Relaxed structures from a DFT study of CH2 adsorbed on α-quartz SiO2(0001) with 9.7 geminal silanols per nm²

They can include metastable forms and reference structures, such as a clean host or a free molecule. Learned potentials proposed many of the starting structures, and made any amorphous part.

A slab (CH30O84Si35), relaxed in r2SCAN+rVV10 with the first 56 atoms held:
150
Lattice="12.8783 0 0 -6.4392 11.153 0 0 0 26" pbc="T T F"
O 4.898 0.035 5
H 0.004 0.703 5.009
O 0.299 1.628 5
H 8.283 2.296 5.009
O 8.578 3.221 5
H 3.683 3.89 5.009
O 3.978 4.815 5
H -0.916 5.483 5.009
O -0.621 6.408 5
H 7.363 7.076 5.009
O 7.658 8.001 5
H 2.764 8.669 5.009
O 3.058 9.595 5
H -1.836 10.263 5.009
H 6.634 0.006 5.192
H 2.035 1.599 5.192
H 10.314 3.192 5.192
H 5.714 4.786 5.192
H 1.115 6.379 5.192
H -3.485 7.972 5.192
H 4.794 9.565 5.192
O 7.541 0.274 5.441
O 2.942 1.867 5.441
O -1.658 3.46 5.441
O 6.621 5.053 5.441
O 2.022 6.647 5.441
O -2.578 8.24 5.441
O 5.701 9.833 5.441
Si 4.106 0.968 6.098
Si -0.493 2.562 6.098
Si 7.786 4.155 6.098
Si 3.187 5.748 6.098
Si -1.413 7.341 6.098
Si 6.866 8.935 6.098
Si 2.267 10.528 6.098
O 9.677 0.513 6.697
O 5.077 2.107 6.697
O 0.478 3.7 6.697
O 8.757 5.293 6.697
O 4.157 6.887 6.697
O -0.442 8.48 6.697
O -5.042 10.073 6.697
O -0.869 1.538 7.291
O 7.41 3.131 7.291
O 2.81 4.724 7.291
O -1.789 6.317 7.291
O 6.49 7.911 7.291
O 1.891 9.504 7.291
O -2.709 11.097 7.291
Si 10.744 0.739 7.89
Si 6.144 2.333 7.89
Si 1.545 3.926 7.89
Si -3.054 5.519 7.89
Si 5.224 7.113 7.89
Si 0.625 8.706 7.89
Si -3.974 10.299 7.89
O 6.596 0.912 8.504
O 2.016 2.499 8.473
O 10.258 4.088 8.488
O 5.69 5.695 8.494
O 1.116 7.293 8.487
O -3.475 8.891 8.483
O 4.791 10.471 8.464
O 10.054 1.562 9.094
O 5.45 3.17 9.082
O 0.888 4.764 9.1
O 9.166 6.366 9.098
O 4.568 7.957 9.105
O -0.061 9.537 9.098
O -4.676 11.127 9.088
Si 1.707 1.472 9.675
Si 9.966 3.056 9.702
Si 5.437 4.659 9.714
Si 0.866 6.26 9.706
Si -3.731 7.857 9.698
Si 4.538 9.456 9.693
Si -0.087 11.025 9.714
O 4.889 0.065 10.415
O 0.265 1.707 10.351
O 8.52 3.224 10.382
O 3.98 4.861 10.388
O -0.59 6.464 10.371
O 7.702 8.087 10.379
O 3.094 9.666 10.382
O 7.498 0.097 10.825
O 2.843 1.685 10.815
O -1.766 3.306 10.816
O 6.578 4.888 10.823
O 2.011 6.503 10.823
O -2.582 8.1 10.81
O 5.708 9.731 10.782
Si 4.219 1.14 11.407
Si -0.446 2.659 11.455
Si 3.293 5.799 11.511
Si -1.304 7.386 11.486
Si 6.999 9.054 11.458
Si 2.377 10.601 11.491
Si 7.795 4.103 11.555
O 5.273 2.214 11.899
O 0.596 3.798 11.919
O -4.766 10.153 11.943
O 9.885 0.543 11.99
O 4.385 6.867 12.033
O -0.231 8.464 12.029
O 8.898 5.19 12.053
O -0.836 1.829 12.787
O 7.304 3.264 12.807
O 2.793 4.947 12.796
O -1.794 6.527 12.758
O 6.532 8.263 12.782
O 1.942 9.753 12.795
O 3.749 0.394 12.898
Si 1.476 4.123 13.242
Si 10.782 0.935 13.285
Si -3.057 5.657 13.287
Si 5.328 7.29 13.286
Si 0.75 8.78 13.285
Si -3.966 10.469 13.307
Si 6.027 2.298 13.42
O 1.562 7.525 13.901
O -3.133 9.249 13.941
O 7.197 1.244 14.019
O 2.065 2.82 13.987
O 6.131 6.09 14.001
O 5.11 10.842 13.995
C 4.54 1.04 14.104
O -2.322 4.471 14.109
H 5.82 5.156 14.136
H 1.111 6.688 14.148
H -3.52 8.351 14.097
H 8.878 1.664 14.212
H 1.556 2.015 14.168
H 10.183 3.573 14.237
O 0.58 5.064 14.234
H 7.979 6.488 14.245
O 8.939 6.68 14.218
H 4.708 9.968 14.179
O 1.497 0.114 14.322
O 9.854 1.827 14.276
H -0.378 4.881 14.267
H 3.449 7.966 14.28
O 4.398 8.188 14.291
H -5.902 11.072 14.256
H 6.879 0.404 14.373
O 5.442 3.568 14.361
H -1.094 9.354 14.378
O -0.146 9.558 14.405
H 3.745 1.543 14.648
H 4.86 0.172 14.673
H 4.545 3.444 14.683
